Relaxed surfaces of PdRhGe2 (P21/c)

Miller indices refer to the conventional cell with roughly a = 12.2 Å, b = 5.7 Å, c = 7.2 Å, beta = 92.3°. A slab's termination, or an adsorbate's site, needn't be the most stable one. Unless it was free, the lattice is the bulk crystal's, which may come from another functional.

A (100) slab (16 Ge, 8 Pd and 8 Rh atoms), relaxed in RPBE:
32
Lattice="5.7618 0 0 0 7.3523 0 0 0 25.5937" pbc="T T F"
Ge 3.869 0.856 7.325
Ge 4.774 4.532 7.325
Pd 2.891 3.064 8.197
Pd 5.752 6.74 8.197
Pd 5.687 2.343 8.386
Pd 2.956 6.019 8.386
Ge 1.801 0.849 9.189
Ge 1.08 4.525 9.189
Ge 3.995 2.5 10.418
Ge 4.647 6.176 10.418
Rh 0.009 0.943 11.136
Rh 2.872 4.619 11.136
Rh 2.876 0.411 11.419
Rh 0.005 4.087 11.419
Ge 1.759 2.516 12.248
Ge 1.122 6.192 12.248
Ge 4.64 0.515 13.345
Ge 4.003 4.191 13.345
Rh 5.757 2.619 14.175
Rh 2.886 6.295 14.175
Rh 2.89 2.088 14.458
Rh 5.753 5.764 14.458
Ge 1.114 0.531 15.176
Ge 1.766 4.207 15.176
Ge 4.682 2.181 16.405
Ge 3.96 5.857 16.405
Pd 2.806 0.687 17.208
Pd 0.075 4.363 17.208
Pd 2.871 3.642 17.397
Pd 0.01 7.318 17.397
Ge 0.988 2.175 18.268
Ge 1.893 5.851 18.268

A (100) slab with H added as an adsorbate (16 Ge, 1 H, 8 Pd and 8 Rh atoms), relaxed in RPBE with the first 22 atoms held:
33
Lattice="5.7618 0 0 0 7.3523 0 0 0 25.5937" pbc="T T F"
Ge 3.869 0.856 6.075
Ge 4.774 4.532 6.075
Pd 2.891 3.064 6.947
Pd 5.752 6.74 6.947
Pd 5.687 2.343 7.136
Pd 2.956 6.019 7.136
Ge 1.801 0.849 7.939
Ge 1.08 4.525 7.939
Ge 3.995 2.5 9.168
Ge 4.647 6.176 9.168
Rh 0.009 0.943 9.886
Rh 2.872 4.619 9.886
Rh 2.876 0.411 10.169
Rh 0.005 4.087 10.169
Ge 1.759 2.516 10.998
Ge 1.122 6.192 10.998
Ge 4.64 0.515 12.095
Ge 4.003 4.191 12.095
Rh 5.757 2.619 12.925
Rh 2.886 6.295 12.925
Rh 2.89 2.088 13.208
Rh 5.753 5.764 13.208
Ge 1.12 0.525 13.905
Ge 1.76 4.206 13.927
Ge 4.665 2.194 15.177
Ge 3.926 5.853 15.166
Pd 2.791 0.681 15.991
Pd 0.053 4.373 15.966
Pd 5.758 7.312 16.107
Pd 2.846 3.659 16.175
Ge 0.964 2.171 17.014
Ge 1.868 5.86 17.017
H 0.543 2.106 18.528

A (100) slab with H added as an adsorbate (16 Ge, 1 H, 8 Pd and 8 Rh atoms), relaxed in RPBE with the first 22 atoms held:
33
Lattice="5.7618 0 0 0 7.3523 0 0 0 25.5937" pbc="T T F"
Ge 3.869 0.856 6.075
Ge 4.774 4.532 6.075
Pd 2.891 3.064 6.947
Pd 5.752 6.74 6.947
Pd 5.687 2.343 7.136
Pd 2.956 6.019 7.136
Ge 1.801 0.849 7.939
Ge 1.08 4.525 7.939
Ge 3.995 2.5 9.168
Ge 4.647 6.176 9.168
Rh 0.009 0.943 9.886
Rh 2.872 4.619 9.886
Rh 2.876 0.411 10.169
Rh 0.005 4.087 10.169
Ge 1.759 2.516 10.998
Ge 1.122 6.192 10.998
Ge 4.64 0.515 12.095
Ge 4.003 4.191 12.095
Rh 5.757 2.619 12.925
Rh 2.886 6.295 12.925
Rh 2.89 2.088 13.208
Rh 5.753 5.764 13.208
Ge 1.121 0.532 13.961
Ge 1.765 4.199 13.963
Ge 4.68 2.181 15.126
Ge 3.913 5.834 15.16
Pd 2.809 0.657 16.026
Pd 0.032 4.346 15.963
Pd 5.733 7.325 16.149
Pd 2.823 3.63 16.223
Ge 1.817 5.842 17.023
H 2.551 2.091 17.174
Ge 0.616 2.179 17.37

A (100) slab with CO added as an adsorbate (1 C, 16 Ge, 1 O, 8 Pd and 8 Rh atoms), relaxed in RPBE with the first 22 atoms held:
34
Lattice="5.7618 0 0 0 7.3523 0 0 0 25.5937" pbc="T T F"
Ge 3.869 0.856 6.075
Ge 4.774 4.532 6.075
Pd 2.891 3.064 6.947
Pd 5.752 6.74 6.947
Pd 5.687 2.343 7.136
Pd 2.956 6.019 7.136
Ge 1.801 0.849 7.939
Ge 1.08 4.525 7.939
Ge 3.995 2.5 9.168
Ge 4.647 6.176 9.168
Rh 0.009 0.943 9.886
Rh 2.872 4.619 9.886
Rh 2.876 0.411 10.169
Rh 0.005 4.087 10.169
Ge 1.759 2.516 10.998
Ge 1.122 6.192 10.998
Ge 4.64 0.515 12.095
Ge 4.003 4.191 12.095
Rh 5.757 2.619 12.925
Rh 2.886 6.295 12.925
Rh 2.89 2.088 13.208
Rh 5.753 5.764 13.208
Ge 1.1 0.535 13.896
Ge 1.791 4.198 14.02
Ge 4.626 2.196 15.106
Ge 3.908 5.812 15.143
Pd 2.741 0.682 15.91
Pd 0.07 4.353 15.947
Pd 5.683 7.311 16.077
Pd 2.883 3.638 16.471
Ge 1.783 5.935 17.018
Ge 0.816 2.132 17.063
C 3.429 3.368 18.37
O 3.699 3.312 19.488

A (100) slab with CO added as an adsorbate (1 C, 16 Ge, 1 O, 8 Pd and 8 Rh atoms), relaxed in RPBE with the first 22 atoms held:
34
Lattice="5.7618 0 0 0 7.3523 0 0 0 25.5937" pbc="T T F"
Ge 3.869 0.856 6.075
Ge 4.774 4.532 6.075
Pd 2.891 3.064 6.947
Pd 5.752 6.74 6.947
Pd 5.687 2.343 7.136
Pd 2.956 6.019 7.136
Ge 1.801 0.849 7.939
Ge 1.08 4.525 7.939
Ge 3.995 2.5 9.168
Ge 4.647 6.176 9.168
Rh 0.009 0.943 9.886
Rh 2.872 4.619 9.886
Rh 2.876 0.411 10.169
Rh 0.005 4.087 10.169
Ge 1.759 2.516 10.998
Ge 1.122 6.192 10.998
Ge 4.64 0.515 12.095
Ge 4.003 4.191 12.095
Rh 5.757 2.619 12.925
Rh 2.886 6.295 12.925
Rh 2.89 2.088 13.208
Rh 5.753 5.764 13.208
Ge 1.114 0.53 13.923
Ge 1.768 4.207 13.923
Ge 4.681 2.179 15.154
Ge 3.961 5.855 15.154
Pd 2.803 0.684 15.957
Pd 0.078 4.36 15.956
Pd 2.874 3.642 16.145
Pd 0.007 7.318 16.146
Ge 0.989 2.177 17.016
Ge 1.892 5.852 17.019
C 2.224 4.68 21.293
O 2.62 5.481 21.999
